Relaxed surfaces of TcMo4As4 (I4/m)

Miller indices refer to the conventional cell with roughly a = 9.6 Å, c = 3.2 Å. A slab's termination, or an adsorbate's site, needn't be the most stable one. Unless it was free, the lattice is the bulk crystal's, which may come from another functional.

A (110) slab (16 As, 16 Mo and 4 Tc atoms), relaxed in RPBE:
36
Lattice="6.5765 0 0 1.6447 6.863 0 0 0 26.1361" pbc="T T F"
As 3.287 5.421 7.237
As 6.575 5.421 7.237
Mo 3.286 0.522 7.736
Mo 6.574 0.522 7.736
As 1.642 2.45 7.841
As 4.93 2.45 7.841
Mo 1.643 4.604 9.128
Mo 4.931 4.604 9.128
Tc 3.287 6.684 9.667
Tc 6.576 6.684 9.667
Mo 3.286 2.16 10.029
Mo 6.574 2.16 10.029
As 3.287 4.452 11.221
As 6.575 4.452 11.221
As 1.643 1.52 11.862
As 4.931 1.52 11.862
Mo 1.643 6.282 11.95
Mo 4.931 6.282 11.95
Mo 1.643 0.578 14.186
Mo 4.931 0.578 14.186
As 1.643 5.34 14.274
As 4.931 5.34 14.274
As 3.287 2.408 14.915
As 6.575 2.408 14.915
Mo 3.288 4.7 16.107
Mo 6.576 4.7 16.107
Tc 3.287 0.175 16.469
Tc 6.575 0.175 16.469
Mo 1.643 2.255 17.008
Mo 4.931 2.255 17.008
As 1.644 4.409 18.295
As 4.932 4.409 18.295
Mo 3.288 6.338 18.4
Mo 6.576 6.338 18.4
As 3.287 1.439 18.899
As 6.575 1.439 18.899

A (110) slab with H added as an adsorbate (16 As, 1 H, 16 Mo and 4 Tc atoms), relaxed in RPBE with the first 24 atoms held:
37
Lattice="6.5765 0 0 1.6447 6.863 0 0 0 26.1361" pbc="T T F"
As 3.287 5.421 5.987
As 6.575 5.421 5.987
Mo 3.286 0.522 6.486
Mo 6.574 0.522 6.486
As 1.642 2.45 6.591
As 4.93 2.45 6.591
Mo 1.643 4.604 7.878
Mo 4.931 4.604 7.878
Tc 3.287 6.684 8.417
Tc 6.576 6.684 8.417
Mo 3.286 2.16 8.779
Mo 6.574 2.16 8.779
As 3.287 4.452 9.971
As 6.575 4.452 9.971
As 1.643 1.52 10.612
As 4.931 1.52 10.612
Mo 1.643 6.282 10.7
Mo 4.931 6.282 10.7
Mo 1.643 0.578 12.936
Mo 4.931 0.578 12.936
As 1.643 5.34 13.024
As 4.931 5.34 13.024
As 3.287 2.408 13.665
As 6.575 2.408 13.665
Mo 3.295 4.701 14.834
Mo 6.567 4.664 14.833
Tc 3.42 0.146 15.248
Tc 6.443 0.153 15.244
Mo 1.65 2.195 15.745
Mo 4.926 2.299 15.782
As 1.66 4.399 16.979
As 4.911 4.44 17.037
Mo 6.585 6.338 17.202
Mo 3.278 6.352 17.205
As 3.281 1.435 17.654
As 6.581 1.441 17.654
H 3.268 6.132 18.923

A (110) slab (16 As, 16 Mo and 4 Tc atoms), relaxed in RPBE with the first 24 atoms held:
36
Lattice="6.5765 0 0 1.6447 6.863 0 0 0 26.1361" pbc="T T F"
As 3.287 5.421 5.987
As 6.575 5.421 5.987
Mo 3.286 0.522 6.486
Mo 6.574 0.522 6.486
As 1.642 2.45 6.591
As 4.93 2.45 6.591
Mo 1.643 4.604 7.878
Mo 4.931 4.604 7.878
Tc 3.287 6.684 8.417
Tc 6.576 6.684 8.417
Mo 3.286 2.16 8.779
Mo 6.574 2.16 8.779
As 3.287 4.452 9.971
As 6.575 4.452 9.971
As 1.643 1.52 10.612
As 4.931 1.52 10.612
Mo 1.643 6.282 10.7
Mo 4.931 6.282 10.7
Mo 1.643 0.578 12.936
Mo 4.931 0.578 12.936
As 1.643 5.34 13.024
As 4.931 5.34 13.024
As 3.287 2.408 13.665
As 6.575 2.408 13.665
Mo 6.558 4.661 14.85
Mo 3.301 4.724 14.864
Tc 3.423 0.155 15.222
Tc 6.431 0.161 15.225
Mo 1.652 2.195 15.748
Mo 4.921 2.296 15.767
As 1.644 4.384 17.003
As 4.928 4.416 17.083
Mo 3.28 6.344 17.107
Mo 6.58 6.312 17.203
As 3.28 1.424 17.636
As 6.581 1.429 17.635

A (110) slab with OH added as an adsorbate (16 As, 1 H, 16 Mo, 1 O and 4 Tc atoms), relaxed in RPBE with the first 24 atoms held:
38
Lattice="6.5765 0 0 1.6447 6.863 0 0 0 26.1361" pbc="T T F"
As 3.287 5.421 5.987
As 6.575 5.421 5.987
Mo 3.286 0.522 6.486
Mo 6.574 0.522 6.486
As 1.642 2.45 6.591
As 4.93 2.45 6.591
Mo 1.643 4.604 7.878
Mo 4.931 4.604 7.878
Tc 3.287 6.684 8.417
Tc 6.576 6.684 8.417
Mo 3.286 2.16 8.779
Mo 6.574 2.16 8.779
As 3.287 4.452 9.971
As 6.575 4.452 9.971
As 1.643 1.52 10.612
As 4.931 1.52 10.612
Mo 1.643 6.282 10.7
Mo 4.931 6.282 10.7
Mo 1.643 0.578 12.936
Mo 4.931 0.578 12.936
As 1.643 5.34 13.024
As 4.931 5.34 13.024
As 3.287 2.408 13.665
As 6.575 2.408 13.665
Mo 3.268 4.644 14.802
Mo 6.591 4.705 14.827
Tc 0.173 0.094 15.306
Tc 3.089 0.097 15.333
Mo 4.933 2.21 15.741
Mo 1.636 2.296 15.74
As 4.954 4.429 16.907
As 1.623 4.475 16.959
Mo 6.561 6.432 17.108
Mo 3.33 6.305 17.426
As 3.305 1.517 17.625
As 6.562 1.494 17.609
O 3.266 6.059 19.389
H 4.095 6.125 19.892
